Relaxed structures from a DFT study of Cr at the coincidence interface of Cu(111) with β-Si3N4(0001)

They can include metastable forms and reference structures, such as a clean host or a free molecule. Learned potentials proposed many of the starting structures, and made any amorphous part.

A slab (CrCu60N32Si24, net moment 3.9 μB), relaxed in r2SCAN with the first 23 atoms held:
117
Lattice="7.5849 0 0 -3.7924 6.5687 0 0 0 37.65" pbc="T T F"
N 2.398 0.211 15.464
N 6.218 1.977 15.464
Si 0.215 2.674 15.516
N 0.006 4.386 15.549
N 2.779 4.402 15.464
Si -1.581 5.061 15.516
Si 1.384 5.423 15.516
Si 2.376 1.151 16.909
Si 5.415 1.488 16.909
N 1.024 2.183 16.947
N 3.798 2.197 16.91
Si 3.604 3.951 16.909
N -2.411 4.607 16.947
N 1.406 6.37 16.947
Cu 0.073 2.856 18.585
Cu -1.353 5.094 18.585
Cu 1.298 5.21 18.585
Cu 3.698 0.677 18.944
Cu 5.165 2.87 18.944
Cu 2.532 3.043 18.944
Cu 1.276 0.68 18.962
Cu 6.373 0.77 18.962
Cu 3.747 5.14 18.962
Cr 4.306 1.166 5.978
N -0.029 4.4 6.477
Si 1.511 5.533 6.609
N 2.482 0.32 6.684
N 6.126 1.959 6.743
N 2.777 4.457 6.679
Si -1.411 5.268 6.931
Si -0.071 2.785 6.971
N 3.801 2.232 8.066
Si 3.561 3.993 8.057
Si 2.377 1.226 8.15
N 0.966 2.239 8.207
N -2.383 4.664 8.184
N 1.383 6.368 8.243
Si 5.395 1.495 8.252
N 2.35 0.278 9.632
N -0.01 4.412 9.625
N 2.816 4.4 9.623
N 6.208 1.982 9.698
Si 0.19 2.703 9.714
Si -1.592 5.12 9.679
Si 1.415 5.415 9.652
Si 2.411 1.186 11.111
Si 5.377 1.504 11.138
N 1.015 2.208 11.134
N 3.801 2.202 11.09
Si 3.598 3.92 11.086
N -2.41 4.638 11.114
N 1.413 6.353 11.123
N 2.386 0.233 12.558
N 6.211 1.965 12.578
Si 0.202 2.681 12.598
N 0 4.392 12.576
N 2.795 4.399 12.555
Si -1.583 5.079 12.582
Si 1.394 5.415 12.581
Si 2.41 1.17 14.023
Si 5.381 1.505 14.03
N 1.013 2.188 14.036
N 3.798 2.197 14.033
Si 3.601 3.915 14.017
N -2.405 4.622 14.029
N 1.409 6.354 14.032
Cu 0.006 4.387 20.653
Cu -1.214 2.215 20.941
Cu 1.267 2.209 20.926
Cu -2.511 4.383 20.926
Cu 2.495 4.415 20.941
Cu -1.266 6.527 20.941
Cu 1.259 6.567 20.927
Cu 0.005 0.008 20.981
Cu 3.798 2.197 20.958
Cu 0.003 1.477 23.006
Cu 2.523 1.46 22.988
Cu 5.068 1.471 22.989
Cu -1.25 3.669 22.96
Cu 1.246 3.669 22.956
Cu 3.784 3.669 22.988
Cu -2.526 5.843 23.007
Cu 0 5.831 22.959
Cu 2.521 5.849 23.005
Cu 3.793 0.736 25.037
Cu -0.001 2.936 25.05
Cu 2.517 2.93 25.035
Cu 5.055 2.937 25.037
Cu 1.255 5.12 25.049
Cu 1.256 0.741 25.062
Cu 6.32 0.737 25.062
Cu -1.264 5.116 25.051
Cu 3.791 5.125 25.061
Cu 2.521 0.011 27.103
Cu 5.049 0.01 27.111
Cu 7.576 0.012 27.142
Cu -1.27 2.204 27.1
Cu 1.254 2.205 27.111
Cu 3.784 2.202 27.096
Cu -2.533 4.394 27.112
Cu -0.008 4.391 27.124
Cu 2.519 4.393 27.1
Cu 2.499 1.464 29.137
Cu 5.062 1.465 29.137
Cu 3.779 3.684 29.137
Cu -0.014 1.511 29.185
Cu -1.261 3.673 29.186
Cu 1.237 3.675 29.188
Cu -2.51 5.838 29.184
Cu -0.013 5.835 29.186
Cu 2.485 5.833 29.187
Cu 1.25 0.744 31.134
Cu 6.31 0.741 31.136
Cu 3.781 0.786 31.123
Cu 2.555 2.911 31.124
Cu 5.007 2.911 31.123
Cu 3.783 5.125 31.135

A slab (CrCu59N32Si24, net moment 4 μB), relaxed in r2SCAN with the first 23 atoms held:
116
Lattice="7.5849 0 0 -3.7924 6.5687 0 0 0 37.65" pbc="T T F"
N 2.398 0.211 15.464
N 6.218 1.977 15.464
Si 0.215 2.674 15.516
N 0.006 4.386 15.549
N 2.779 4.402 15.464
Si -1.581 5.061 15.516
Si 1.384 5.423 15.516
Si 2.376 1.151 16.909
Si 5.415 1.488 16.909
N 1.024 2.183 16.947
N 3.798 2.197 16.91
Si 3.604 3.951 16.909
N -2.411 4.607 16.947
N 1.406 6.37 16.947
Cu 0.073 2.856 18.585
Cu -1.353 5.094 18.585
Cu 1.298 5.21 18.585
Cu 3.698 0.677 18.944
Cu 5.165 2.87 18.944
Cu 2.532 3.043 18.944
Cu 1.276 0.68 18.962
Cu 6.373 0.77 18.962
Cu 3.747 5.14 18.962
Cr 7.457 0.139 6.284
N 0.066 4.413 6.505
Si 1.521 5.523 6.662
N 2.053 0.172 6.769
N 6.358 1.82 6.797
N 3.029 4.756 6.773
Si 0.16 2.718 6.868
Si -1.354 5.174 7.039
N 3.787 2.208 8.033
Si 2.389 1.183 8.134
Si 5.368 1.501 8.148
Si 3.642 3.944 8.124
N 1.256 6.362 8.214
N 1.101 2.336 8.253
N -2.264 4.445 8.263
N 2.344 0.237 9.637
N 6.22 1.927 9.644
N 2.853 4.446 9.624
Si 0.198 2.678 9.695
N 0.023 4.393 9.679
Si -1.554 5.074 9.729
Si 1.414 5.419 9.651
Si 2.411 1.17 11.102
Si 5.388 1.503 11.102
N 1.014 2.189 11.135
N 3.801 2.196 11.075
Si 3.603 3.915 11.096
N -2.397 4.61 11.148
N 1.413 6.353 11.119
N 2.394 0.227 12.563
N 6.21 1.962 12.564
Si 0.204 2.672 12.591
N 0.007 4.386 12.594
N 2.796 4.399 12.558
Si -1.573 5.073 12.6
Si 1.394 5.415 12.578
Si 2.411 1.17 14.019
Si 5.384 1.506 14.018
N 1.011 2.183 14.038
N 3.799 2.197 14.035
Si 3.601 3.913 14.016
N -2.405 4.619 14.041
N 1.413 6.355 14.033
Cu 0.005 4.387 20.653
Cu -1.215 2.214 20.941
Cu 1.266 2.209 20.927
Cu -2.511 4.382 20.926
Cu 2.495 4.416 20.941
Cu -1.266 6.527 20.939
Cu 1.258 6.566 20.927
Cu 0.004 0.008 20.982
Cu 3.796 2.197 20.957
Cu 0.001 1.477 23.009
Cu 2.522 1.46 22.989
Cu 5.067 1.471 22.986
Cu -1.25 3.669 22.958
Cu 1.245 3.67 22.955
Cu 3.783 3.669 22.989
Cu -2.528 5.843 23.005
Cu -0.001 5.83 22.957
Cu 2.519 5.85 23.006
Cu 3.794 0.735 25.035
Cu 2.514 2.931 25.038
Cu 5.055 2.936 25.034
Cu -1.265 5.116 25.04
Cu 1.252 0.742 25.064
Cu 6.319 0.737 25.065
Cu 0 2.935 25.052
Cu 1.256 5.119 25.051
Cu 3.787 5.127 25.064
Cu 2.519 0.01 27.087
Cu 5.053 0.007 27.113
Cu -1.267 2.203 27.103
Cu 1.246 2.207 27.127
Cu 3.781 2.203 27.086
Cu -2.534 4.396 27.096
Cu -0.01 4.392 27.112
Cu 2.513 4.399 27.116
Cu 7.565 0.019 27.155
Cu 2.503 1.466 29.118
Cu 5.084 1.453 29.128
Cu 3.78 3.68 29.117
Cu -1.254 3.668 29.158
Cu 1.234 3.677 29.204
Cu -2.52 5.845 29.151
Cu -0.005 5.832 29.16
Cu -0.036 1.494 29.258
Cu 2.488 5.864 29.263
Cu 1.353 0.681 31.106
Cu 3.808 0.769 31.07
Cu 2.59 2.893 31.112
Cu 5.034 2.9 31.069
Cu 3.895 5.069 31.107

A slab (CrCu59N32Si24, net moment 4.3 μB), relaxed in r2SCAN with the first 23 atoms held:
116
Lattice="7.5849 0 0 -3.7924 6.5687 0 0 0 37.65" pbc="T T F"
N 2.398 0.211 15.464
N 6.218 1.977 15.464
Si 0.215 2.674 15.516
N 0.006 4.386 15.549
N 2.779 4.402 15.464
Si -1.581 5.061 15.516
Si 1.384 5.423 15.516
Si 2.376 1.151 16.909
Si 5.415 1.488 16.909
N 1.024 2.183 16.947
N 3.798 2.197 16.91
Si 3.604 3.951 16.909
N -2.411 4.607 16.947
N 1.406 6.37 16.947
Cu 0.073 2.856 18.585
Cu -1.353 5.094 18.585
Cu 1.298 5.21 18.585
Cu 3.698 0.677 18.944
Cu 5.165 2.87 18.944
Cu 2.532 3.043 18.944
Cu 1.276 0.68 18.962
Cu 6.373 0.77 18.962
Cu 3.747 5.14 18.962
N 0.006 4.385 6.498
N 2.367 0.259 6.714
N 6.192 1.924 6.713
N 2.838 4.404 6.713
Si -0.025 2.708 6.967
Si 1.474 5.197 6.967
Si -1.43 5.25 6.968
Si 2.404 1.183 8.117
Si 5.374 1.494 8.117
Si 3.619 3.91 8.117
N 3.799 2.196 8.158
N 1.032 2.268 8.219
N -2.34 4.556 8.22
N 1.327 6.332 8.219
N 2.35 0.247 9.642
N 6.211 1.916 9.642
N 0.006 4.386 9.646
N 2.835 4.425 9.642
Si 0.185 2.659 9.696
Si -1.578 5.095 9.696
Si 1.413 5.404 9.696
Si 2.412 1.17 11.102
Si 5.381 1.509 11.101
N 1.014 2.193 11.132
N 3.799 2.196 11.112
Si 3.603 3.91 11.102
N -2.397 4.61 11.132
N 1.402 6.355 11.132
N 2.387 0.225 12.564
N 6.211 1.96 12.564
Si 0.203 2.672 12.589
N 0.006 4.386 12.59
N 2.797 4.404 12.564
Si -1.577 5.072 12.589
Si 1.392 5.414 12.589
Si 2.41 1.169 14.017
Si 5.383 1.508 14.017
N 1.011 2.185 14.038
N 3.798 2.196 14.043
Si 3.603 3.913 14.017
N -2.403 4.616 14.038
N 1.41 6.357 14.038
Cu 0.003 4.385 20.654
Cu -1.218 2.213 20.941
Cu 1.263 2.209 20.924
Cu -2.515 4.381 20.927
Cu 2.493 4.414 20.94
Cu -1.268 6.525 20.938
Cu 1.256 6.566 20.928
Cu 0.003 0.007 20.982
Cu 3.796 2.196 20.958
Cu -0.004 1.475 23.005
Cu 2.517 1.458 22.981
Cu 5.062 1.469 22.99
Cu -1.255 3.667 22.959
Cu 1.24 3.668 22.956
Cu 3.779 3.667 22.989
Cu -2.531 5.84 23.006
Cu -0.006 5.83 22.96
Cu 2.516 5.848 23.006
Cu 3.784 0.736 25.033
Cu -0.009 2.935 25.049
Cu 2.51 2.926 25.032
Cu 5.049 2.936 25.039
Cu -1.271 5.113 25.049
Cu 1.244 0.737 25.053
Cu 6.31 0.735 25.066
Cu 1.248 5.119 25.052
Cu 3.783 5.12 25.065
Cu 2.506 0.013 27.088
Cu 5.036 0.01 27.122
Cu 7.557 0.003 27.149
Cu 1.247 2.193 27.097
Cu 3.782 2.201 27.094
Cu 6.311 2.202 27.105
Cu -0.014 4.39 27.122
Cu 2.511 4.384 27.111
Cu 5.046 4.394 27.115
Cu 2.516 1.474 29.13
Cu 5.07 1.492 29.148
Cu 3.805 3.677 29.147
Cu -0.011 1.501 29.182
Cu 1.202 3.623 29.173
Cu -1.264 3.672 29.2
Cu -2.517 5.846 29.179
Cu -0.076 5.832 29.171
Cr 2.435 5.806 29.389
Cu 1.312 0.777 31.127
Cu 3.845 0.787 31.113
Cu 2.588 2.963 31.113
Cu 5.032 2.924 31.155
Cu 6.41 0.874 31.256
Cu 3.951 5.143 31.251

A slab (CrCu59N32Si24, net moment 4.7 μB), relaxed in r2SCAN with the first 23 atoms held:
116
Lattice="7.5849 0 0 -3.7924 6.5687 0 0 0 37.65" pbc="T T F"
N 2.398 0.211 15.464
N 6.218 1.977 15.464
Si 0.215 2.674 15.516
N 0.006 4.386 15.549
N 2.779 4.402 15.464
Si -1.581 5.061 15.516
Si 1.384 5.423 15.516
Si 2.376 1.151 16.909
Si 5.415 1.488 16.909
N 1.024 2.183 16.947
N 3.798 2.197 16.91
Si 3.604 3.951 16.909
N -2.411 4.607 16.947
N 1.406 6.37 16.947
Cu 0.073 2.856 18.585
Cu -1.353 5.094 18.585
Cu 1.298 5.21 18.585
Cu 3.698 0.677 18.944
Cu 5.165 2.87 18.944
Cu 2.532 3.043 18.944
Cu 1.276 0.68 18.962
Cu 6.373 0.77 18.962
Cu 3.747 5.14 18.962
N 0.006 4.386 6.497
N 2.366 0.26 6.712
N 6.191 1.925 6.712
N 2.837 4.405 6.712
Si -0.025 2.71 6.967
Si 1.473 5.198 6.967
Si -1.431 5.252 6.967
Si 2.403 1.184 8.116
Si 5.373 1.495 8.116
Si 3.619 3.911 8.116
N 3.798 2.197 8.157
N 1.031 2.269 8.218
N -2.34 4.557 8.218
N 1.327 6.333 8.218
N 2.35 0.248 9.64
N 6.21 1.917 9.641
N 0.006 4.386 9.645
N 2.835 4.426 9.64
Si 0.184 2.659 9.695
Si -1.579 5.096 9.695
Si 1.412 5.404 9.695
Si 2.412 1.171 11.101
Si 5.38 1.509 11.101
N 1.013 2.193 11.132
N 3.798 2.197 11.111
Si 3.603 3.911 11.101
N -2.397 4.611 11.132
N 1.402 6.355 11.132
N 2.387 0.226 12.563
N 6.211 1.96 12.563
Si 0.203 2.672 12.588
N 0.006 4.386 12.589
N 2.797 4.404 12.563
Si -1.577 5.072 12.588
Si 1.392 5.414 12.588
Si 2.409 1.169 14.017
Si 5.383 1.508 14.017
N 1.011 2.185 14.038
N 3.798 2.197 14.043
Si 3.603 3.913 14.017
N -2.403 4.617 14.038
N 1.41 6.357 14.038
Cu 0.004 4.386 20.654
Cu -1.216 2.214 20.941
Cu 1.266 2.209 20.926
Cu -2.512 4.382 20.926
Cu 2.494 4.415 20.94
Cu -1.266 6.527 20.938
Cu 1.258 6.567 20.928
Cu 0.004 0.008 20.98
Cu 3.796 2.196 20.959
Cu 0.001 1.475 23.007
Cu 2.522 1.458 22.988
Cu 5.067 1.47 22.991
Cu -1.252 3.668 22.959
Cu 1.245 3.668 22.956
Cu 3.783 3.668 22.988
Cu -2.529 5.843 23.002
Cu -0.002 5.831 22.959
Cu 2.52 5.849 23.005
Cu 3.792 0.735 25.04
Cu -0.005 2.934 25.049
Cu 2.517 2.927 25.035
Cu 5.053 2.935 25.04
Cu -1.27 5.117 25.041
Cu 1.252 5.121 25.047
Cu 1.252 0.738 25.06
Cu 6.316 0.736 25.069
Cu 3.79 5.126 25.06
Cu 2.521 0.013 27.098
Cu 5.048 0.006 27.125
Cu 7.569 0.014 27.149
Cu -1.27 2.203 27.114
Cu 1.253 2.196 27.103
Cu 3.785 2.198 27.105
Cu -0.025 4.398 27.103
Cu 2.523 4.395 27.091
Cu 5.047 4.388 27.108
Cu 1.22 3.682 29.107
Cu -2.507 5.833 29.148
Cu -0.002 1.514 29.217
Cu 2.501 1.475 29.155
Cu 5.067 1.46 29.157
Cu -1.266 3.672 29.195
Cu 3.768 3.671 29.155
Cu -0.017 5.836 29.195
Cu 2.487 5.818 29.218
Cu 1.279 0.658 31.143
Cu 3.781 0.793 31.139
Cu 4.999 2.902 31.139
Cu 3.87 5.137 31.143
Cu 6.325 0.728 31.164
Cr 2.353 3.024 31.322

A slab (CrCu59N32Si24, net moment 4 μB), relaxed in r2SCAN with the first 23 atoms held:
116
Lattice="7.5849 0 0 -3.7924 6.5687 0 0 0 37.65" pbc="T T F"
N 2.398 0.211 15.464
N 6.218 1.977 15.464
Si 0.215 2.674 15.516
N 0.006 4.386 15.549
N 2.779 4.402 15.464
Si -1.581 5.061 15.516
Si 1.384 5.423 15.516
Si 2.376 1.151 16.909
Si 5.415 1.488 16.909
N 1.024 2.183 16.947
N 3.798 2.197 16.91
Si 3.604 3.951 16.909
N -2.411 4.607 16.947
N 1.406 6.37 16.947
Cu 0.073 2.856 18.585
Cu -1.353 5.094 18.585
Cu 1.298 5.21 18.585
Cu 3.698 0.677 18.944
Cu 5.165 2.87 18.944
Cu 2.532 3.043 18.944
Cu 1.276 0.68 18.962
Cu 6.373 0.77 18.962
Cu 3.747 5.14 18.962
N 0.006 4.386 6.497
N 2.366 0.26 6.713
N 6.191 1.925 6.713
N 2.837 4.405 6.713
Si -0.025 2.71 6.967
Si 1.473 5.198 6.967
Si -1.431 5.251 6.967
Si 2.403 1.184 8.116
Si 5.373 1.495 8.117
Si 3.619 3.911 8.116
N 3.798 2.197 8.157
N 1.031 2.269 8.219
N -2.34 4.557 8.218
N 1.327 6.333 8.219
N 2.35 0.248 9.641
N 6.21 1.916 9.641
N 0.006 4.386 9.645
N 2.835 4.426 9.641
Si 0.184 2.659 9.695
Si -1.579 5.095 9.695
Si 1.412 5.404 9.695
Si 2.412 1.17 11.101
Si 5.38 1.509 11.101
N 1.013 2.193 11.132
N 3.798 2.197 11.111
Si 3.603 3.911 11.101
N -2.397 4.61 11.132
N 1.402 6.355 11.132
N 2.387 0.226 12.563
N 6.211 1.96 12.563
Si 0.203 2.672 12.588
N 0.006 4.386 12.589
N 2.797 4.404 12.563
Si -1.577 5.072 12.588
Si 1.392 5.414 12.588
Si 2.409 1.169 14.017
Si 5.383 1.508 14.017
N 1.011 2.185 14.038
N 3.798 2.197 14.043
Si 3.603 3.913 14.017
N -2.403 4.617 14.038
N 1.41 6.357 14.038
Cu 0.005 4.387 20.652
Cu -1.215 2.214 20.938
Cu 1.266 2.21 20.926
Cu -2.514 4.384 20.924
Cu 2.494 4.415 20.941
Cu -1.266 6.527 20.94
Cu 1.258 6.567 20.929
Cu 0.004 0.008 20.983
Cu 3.798 2.197 20.958
Cu -1.25 3.67 22.947
Cu 0 1.477 23.007
Cu 2.522 1.459 22.986
Cu 5.069 1.471 22.99
Cu 1.244 3.671 22.957
Cu 3.783 3.671 22.989
Cu -2.529 5.843 23.008
Cu 0 5.83 22.961
Cu 2.52 5.85 23.011
Cu 3.793 0.735 25.032
Cu -0.009 2.941 25.042
Cu 2.514 2.934 25.031
Cu 5.057 2.942 25.028
Cu -1.267 5.111 25.042
Cu 1.25 0.741 25.059
Cu 6.318 0.737 25.074
Cu 1.252 5.121 25.059
Cu 3.788 5.127 25.074
Cu 5.042 0.012 27.127
Cu -1.272 2.208 27.105
Cu 1.239 2.213 27.094
Cu 3.796 2.211 27.075
Cu -2.533 4.394 27.117
Cu -0.013 4.391 27.13
Cu 2.514 4.391 27.117
Cu -1.274 6.567 27.085
Cu -0.006 0.016 27.164
Cu -0.031 1.515 29.215
Cr 2.512 1.47 29.178
Cu 5.078 1.459 29.153
Cu -1.268 3.67 29.202
Cu 1.223 3.686 29.213
Cu 3.78 3.7 29.155
Cu -2.516 5.821 29.214
Cu -0.009 5.817 29.209
Cu 2.485 5.834 29.203
Cu 4.983 2.897 31.133
Cu 1.229 0.731 31.209
Cu 6.299 0.731 31.163
Cu 3.781 0.758 31.202
Cu 2.531 2.924 31.204
Cu 3.766 5.122 31.163

A slab (CrCu59N32Si24, net moment 4.7 μB), relaxed in r2SCAN with the first 23 atoms held:
116
Lattice="7.5849 0 0 -3.7924 6.5687 0 0 0 37.65" pbc="T T F"
N 2.398 0.211 15.464
N 6.218 1.977 15.464
Si 0.215 2.674 15.516
N 0.006 4.386 15.549
N 2.779 4.402 15.464
Si -1.581 5.061 15.516
Si 1.384 5.423 15.516
Si 2.376 1.151 16.909
Si 5.415 1.488 16.909
N 1.024 2.183 16.947
N 3.798 2.197 16.91
Si 3.604 3.951 16.909
N -2.411 4.607 16.947
N 1.406 6.37 16.947
Cu 0.073 2.856 18.585
Cu -1.353 5.094 18.585
Cu 1.298 5.21 18.585
Cu 3.698 0.677 18.944
Cu 5.165 2.87 18.944
Cu 2.532 3.043 18.944
Cu 1.276 0.68 18.962
Cu 6.373 0.77 18.962
Cu 3.747 5.14 18.962
N 0.006 4.386 6.498
N 2.367 0.26 6.713
N 6.191 1.925 6.713
N 2.837 4.405 6.713
Si -0.025 2.71 6.968
Si 1.473 5.198 6.968
Si -1.43 5.251 6.968
Si 2.404 1.184 8.117
Si 5.373 1.495 8.117
Si 3.619 3.911 8.117
N 3.798 2.197 8.158
N 1.031 2.269 8.219
N -2.34 4.557 8.219
N 1.327 6.332 8.219
N 2.35 0.248 9.641
N 6.21 1.916 9.641
N 0.006 4.386 9.646
N 2.835 4.426 9.641
Si 0.184 2.659 9.696
Si -1.579 5.095 9.696
Si 1.413 5.404 9.696
Si 2.412 1.17 11.101
Si 5.38 1.509 11.101
N 1.013 2.193 11.132
N 3.798 2.197 11.112
Si 3.603 3.911 11.101
N -2.397 4.61 11.132
N 1.402 6.355 11.132
N 2.387 0.226 12.564
N 6.211 1.96 12.564
Si 0.203 2.672 12.589
N 0.006 4.386 12.59
N 2.797 4.404 12.564
Si -1.577 5.072 12.588
Si 1.392 5.414 12.589
Si 2.41 1.169 14.017
Si 5.383 1.508 14.017
N 1.011 2.185 14.038
N 3.798 2.197 14.044
Si 3.603 3.913 14.017
N -2.403 4.617 14.038
N 1.41 6.357 14.038
Cu 0.006 4.386 20.654
Cu -1.214 2.214 20.94
Cu 1.267 2.209 20.927
Cu -2.511 4.382 20.926
Cu 2.495 4.415 20.94
Cu -1.266 6.527 20.939
Cu 1.259 6.566 20.928
Cu 0.005 0.007 20.982
Cu 3.798 2.196 20.958
Cu 0.003 1.476 23.008
Cu 2.524 1.457 22.987
Cu 5.069 1.47 22.989
Cu -1.249 3.668 22.958
Cu 1.247 3.668 22.957
Cu 3.786 3.668 22.987
Cu -2.525 5.842 23.005
Cu 0 5.83 22.958
Cu 2.522 5.848 23.006
Cu 3.795 0.733 25.037
Cu 2.519 2.928 25.03
Cu 5.058 2.936 25.036
Cu -1.263 5.114 25.05
Cu 1.257 0.739 25.061
Cu 6.32 0.736 25.066
Cu -0.002 2.936 25.051
Cu 1.254 5.119 25.051
Cu 3.793 5.123 25.06
Cu 2.527 0.01 27.1
Cu 5.051 0.007 27.12
Cu 7.576 0.012 27.139
Cu -1.268 2.203 27.11
Cu 1.253 2.205 27.103
Cu 3.79 2.197 27.09
Cu -2.53 4.389 27.109
Cu -0.013 4.393 27.134
Cu 2.517 4.392 27.093
Cu 2.501 1.474 29.119
Cu 3.773 3.675 29.119
Cu -0.008 1.5 29.201
Cu 5.075 1.456 29.159
Cu -1.264 3.663 29.211
Cu 1.23 3.677 29.173
Cu -2.503 5.837 29.158
Cu -0.005 5.841 29.212
Cu 2.5 5.829 29.202
Cu 1.318 0.695 31.127
Cu 3.734 0.822 31.131
Cu 2.511 2.942 31.117
Cu 4.957 2.925 31.131
Cu 3.875 5.089 31.128
Cr 6.321 0.721 31.379

A slab (CrCu59N32Si24, net moment 4.4 μB), relaxed in r2SCAN with the first 23 atoms held:
116
Lattice="7.5849 0 0 -3.7924 6.5687 0 0 0 37.65" pbc="T T F"
N 2.398 0.211 15.464
N 6.218 1.977 15.464
Si 0.215 2.674 15.516
N 0.006 4.386 15.549
N 2.779 4.402 15.464
Si -1.581 5.061 15.516
Si 1.384 5.423 15.516
Si 2.376 1.151 16.909
Si 5.415 1.488 16.909
N 1.024 2.183 16.947
N 3.798 2.197 16.91
Si 3.604 3.951 16.909
N -2.411 4.607 16.947
N 1.406 6.37 16.947
Cu 0.073 2.856 18.585
Cu -1.353 5.094 18.585
Cu 1.298 5.21 18.585
Cu 3.698 0.677 18.944
Cu 5.165 2.87 18.944
Cu 2.532 3.043 18.944
Cu 1.276 0.68 18.962
Cu 6.373 0.77 18.962
Cu 3.747 5.14 18.962
N 0.006 4.386 6.496
N 2.367 0.26 6.712
N 6.191 1.924 6.712
N 2.838 4.404 6.712
Si -0.025 2.709 6.966
Si 1.474 5.197 6.966
Si -1.43 5.251 6.966
Si 2.404 1.183 8.116
Si 5.373 1.495 8.116
Si 3.619 3.911 8.116
N 3.799 2.196 8.157
N 1.031 2.269 8.217
N -2.34 4.557 8.218
N 1.327 6.332 8.217
N 2.35 0.248 9.64
N 6.211 1.916 9.64
N 0.006 4.386 9.644
N 2.835 4.425 9.64
Si 0.185 2.659 9.694
Si -1.579 5.095 9.694
Si 1.413 5.404 9.694
Si 2.412 1.17 11.1
Si 5.381 1.509 11.1
N 1.014 2.193 11.131
N 3.799 2.196 11.111
Si 3.603 3.91 11.1
N -2.397 4.61 11.131
N 1.402 6.355 11.131
N 2.387 0.225 12.563
N 6.211 1.96 12.563
Si 0.203 2.672 12.588
N 0.006 4.386 12.589
N 2.797 4.404 12.563
Si -1.577 5.072 12.588
Si 1.392 5.414 12.588
Si 2.41 1.169 14.017
Si 5.383 1.508 14.017
N 1.011 2.185 14.037
N 3.798 2.196 14.043
Si 3.603 3.913 14.017
N -2.403 4.617 14.037
N 1.41 6.357 14.037
Cu 0.005 4.388 20.654
Cu -1.214 2.216 20.938
Cu 1.267 2.211 20.927
Cu -2.511 4.384 20.927
Cu 2.495 4.416 20.94
Cu -1.267 6.529 20.941
Cu 1.258 6.568 20.926
Cu 0.004 0.009 20.98
Cu 3.797 2.198 20.958
Cu 0.002 1.479 23.003
Cu 2.523 1.462 22.99
Cu 5.066 1.472 22.985
Cu -1.25 3.67 22.96
Cu 1.247 3.67 22.959
Cu 3.783 3.669 22.99
Cu -2.528 5.845 23.006
Cu -0.001 5.832 22.96
Cu 2.519 5.85 23.002
Cu 3.792 0.74 25.035
Cu 2.517 2.932 25.049
Cu 5.053 2.938 25.035
Cu -1.266 5.118 25.046
Cu 1.253 0.75 25.059
Cu 6.317 0.74 25.051
Cu 0.002 2.938 25.051
Cu 1.256 5.119 25.051
Cu 3.784 5.125 25.059
Cu -0.008 0.014 27.118
Cu 2.512 0.019 27.088
Cu 5.052 0.011 27.098
Cu -1.268 2.204 27.087
Cu 1.259 2.218 27.147
Cu 3.786 2.203 27.105
Cu 0 4.388 27.126
Cu 2.511 4.386 27.136
Cu 5.041 4.401 27.097
Cu 5.079 1.458 29.136
Cu -1.289 3.68 29.131
Cu -0.033 5.859 29.131
Cu -0.022 1.479 29.164
Cu 2.535 1.454 29.162
Cu 3.807 3.66 29.162
Cu -2.517 5.843 29.182
Cu 2.51 5.859 29.165
Cr 1.223 3.683 29.526
Cu 3.895 0.665 31.123
Cu 6.38 0.703 31.147
Cu 1.291 0.769 31.129
Cu 5.172 2.877 31.124
Cu 3.784 5.08 31.13
Cu 2.794 2.776 31.286
